Relaxed point defects in HgCd2Te3 (Cc)

Each is one defect in a periodic cell, named by the atoms that it adds and removes. Nearby atoms may have rearranged, and its site needn't be the most stable one. Unless it was free, the lattice is the bulk crystal's, which may come from another functional.

One Cd vacancy (Cd31Hg16Te48, charge -2), relaxed in r2SCAN+rVV10:
95
Lattice="-7.9844 -13.8294 0.0004 -7.9844 13.8294 0.0004 5.3313 0 -15.0601" pbc="T T T"
Hg -2.783 -12.462 -14.997
Cd -2.734 -8.215 -15.008
Hg -6.631 -5.822 -15
Hg 1.304 -5.81 -15.029
Cd -2.654 -3.486 -15.04
Cd -6.673 -1.12 -15.035
Cd 1.37 -1.122 -15.027
Hg -2.6 1.163 -15.029
Cd -6.681 3.456 -15.027
Cd 1.515 3.482 -15.015
Cd -2.626 5.754 -15.035
Cd -2.656 10.406 -15.041
Te -0.039 -8.088 -14.067
Te -3.956 -5.798 -14.086
Te -7.968 -3.464 -14.106
Te 0.015 -3.441 -14.107
Te -3.984 -1.156 -14.126
Te 4.026 -1.115 -14.099
Te -8.026 1.161 -14.094
Te 0.057 1.196 -14.09
Te -3.998 3.461 -14.099
Te 0.017 5.715 -14.062
Te -3.982 8.071 -14.117
Te -4 -10.34 -13.736
Cd 0.001 -3.47 -11.27
Cd -7.991 -3.43 -11.268
Hg -3.988 -1.151 -11.284
Cd -3.954 3.458 -11.265
Cd -3.997 8.062 -11.289
Cd -4.055 -5.898 -11.232
Cd 0.143 1.167 -11.237
Cd -8.068 1.279 -11.245
Hg -8.06 5.538 -11.179
Hg 0.231 5.792 -11.172
Hg -4.139 12.841 -11.224
Te -5.116 -8.357 -10.454
Te 2.825 1.475 -10.503
Te -9.667 3.423 -10.463
Te -1.325 -5.797 -10.397
Te -5.309 -3.496 -10.351
Te -9.349 -1.125 -10.385
Te -1.3 -1.121 -10.354
Te -5.359 1.167 -10.372
Te -1.291 3.468 -10.361
Te -5.341 5.754 -10.355
Te -1.318 8.049 -10.373
Te -5.309 10.392 -10.344
Hg -5.364 -12.7 -7.778
Cd -5.334 -8.073 -7.694
Cd -9.294 3.423 -7.707
Hg -1.356 -5.81 -7.588
Cd -9.339 -1.112 -7.576
Cd -1.294 3.454 -7.55
Hg -9.31 -5.763 -7.547
Cd -5.325 -3.466 -7.528
Cd -1.33 -1.155 -7.534
Hg -5.314 1.162 -7.547
Cd -5.321 5.755 -7.537
Cd -5.327 10.37 -7.521
Te -6.628 -10.375 -6.614
Te -2.675 -8.12 -6.641
Te -6.637 -5.794 -6.596
Te -2.656 -3.464 -6.587
Te -10.639 -3.442 -6.587
Te -6.667 -1.155 -6.607
Te 1.339 -1.131 -6.605
Te -10.684 1.176 -6.629
Te -2.651 1.16 -6.581
Te -6.676 3.463 -6.596
Te -2.66 5.747 -6.596
Te -6.662 8.061 -6.587
Cd -6.658 -10.378 -3.803
Cd -6.657 -5.793 -3.767
Cd -10.65 -3.466 -3.763
Cd -2.663 -3.451 -3.763
Hg -6.651 -1.146 -3.778
Cd -10.655 1.161 -3.82
Cd -2.653 1.163 -3.764
Cd -6.639 3.456 -3.767
Hg -10.651 5.746 -3.825
Hg -2.649 5.753 -3.768
Cd -6.646 8.056 -3.766
Hg -6.66 12.71 -3.77
Te -7.981 -8.09 -2.781
Te -3.99 -5.766 -2.82
Te -7.981 -3.472 -2.818
Te -11.968 -1.146 -2.812
Te -3.986 -1.143 -2.806
Te -7.995 1.161 -2.821
Te -0.007 1.175 -2.785
Te -11.988 3.449 -2.807
Te -3.987 3.451 -2.789
Te -7.986 5.755 -2.81
Te -3.99 8.061 -2.802
Te -7.978 10.37 -2.819

One Hg vacancy (Cd32Hg15Te48, charge -2), relaxed in r2SCAN+rVV10:
95
Lattice="-7.9844 -13.8294 0.0004 -7.9844 13.8294 0.0004 5.3313 0 -15.0601" pbc="T T T"
Cd -2.664 5.763 -15.055
Cd -2.759 -8.199 -15.001
Hg 1.325 -5.793 -15.033
Hg -6.67 -5.719 -15.031
Cd -2.645 -3.454 -15.048
Cd 1.496 -1.159 -15.013
Cd -6.719 -0.987 -15.019
Hg -2.603 1.151 -15.029
Cd -6.709 3.291 -14.999
Cd 1.504 3.469 -15.002
Cd -2.746 10.503 -15.026
Te 4.168 -0.863 -14.292
Te -8.309 1.152 -14.252
Te -3.83 -10.643 -14.237
Te -0.016 -8.116 -14.17
Te -3.973 -5.782 -14.123
Te -8.005 -3.397 -14.147
Te 0.027 -3.425 -14.122
Te -4.016 -1.147 -14.142
Te 0.062 1.154 -14.13
Te -4.013 3.454 -14.124
Te 0.017 5.739 -14.144
Te -3.969 8.101 -14.121
Hg -4.017 12.637 -11.572
Cd -3.997 -10.377 -11.48
Cd -7.978 1.128 -11.503
Hg -8.01 5.701 -11.354
Cd -4.003 -5.772 -11.303
Cd 0.017 -3.461 -11.301
Cd -7.997 -3.413 -11.333
Hg -3.982 -1.138 -11.32
Cd 0.036 1.15 -11.315
Cd -3.982 3.446 -11.305
Hg 0.016 5.762 -11.32
Cd -4.005 8.07 -11.301
Te -5.301 -8.103 -10.364
Te -1.323 -5.774 -10.382
Te -5.328 -3.461 -10.362
Te -9.348 -1.125 -10.403
Te -1.318 -1.148 -10.352
Te 2.701 1.138 -10.41
Te -5.354 1.157 -10.388
Te -9.335 3.4 -10.396
Te -1.325 3.442 -10.353
Te -5.328 5.756 -10.365
Te -1.325 8.081 -10.381
Te -5.309 10.394 -10.356
Hg -5.337 -12.689 -7.603
Hg -9.319 -5.774 -7.554
Hg -1.329 -5.757 -7.554
Cd -9.321 -1.135 -7.592
Hg -5.3 1.147 -7.555
Cd -9.315 3.443 -7.581
Cd -5.329 -8.098 -7.538
Cd -5.314 -3.454 -7.539
Cd -1.313 -1.14 -7.534
Cd -1.314 3.446 -7.533
Cd -5.316 5.759 -7.544
Cd -5.317 10.398 -7.53
Te -6.657 -10.392 -6.551
Te -2.659 -8.077 -6.595
Te -6.643 -5.773 -6.59
Te -10.637 -3.446 -6.585
Te -2.657 -3.441 -6.578
Te -6.661 -1.155 -6.593
Te 1.329 -1.142 -6.551
Te -10.655 1.152 -6.583
Te -2.642 1.153 -6.559
Te -6.656 3.459 -6.586
Te -2.659 5.747 -6.581
Te -6.64 8.075 -6.59
Cd -6.659 -5.788 -3.754
Cd -6.661 8.099 -3.752
Cd -6.743 -10.527 -3.718
Cd -10.661 -3.434 -3.746
Cd -2.625 -3.428 -3.737
Hg -6.603 -1.138 -3.743
Cd -10.684 1.136 -3.747
Cd -2.475 1.161 -3.727
Cd -6.627 3.448 -3.749
Hg -10.68 5.724 -3.743
Hg -2.633 5.719 -3.72
Hg -6.772 12.914 -3.712
Te -7.952 -8.102 -2.796
Te -3.986 -5.744 -2.825
Te -7.982 -3.462 -2.819
Te -12.021 -1.154 -2.805
Te -3.947 -1.113 -2.803
Te -7.999 1.157 -2.816
Te -12.024 3.431 -2.795
Te -3.975 3.411 -2.795
Te -7.981 5.765 -2.826
Te -3.986 8.06 -2.825
Te -7.953 10.416 -2.813
Te -0.016 1.183 -2.43
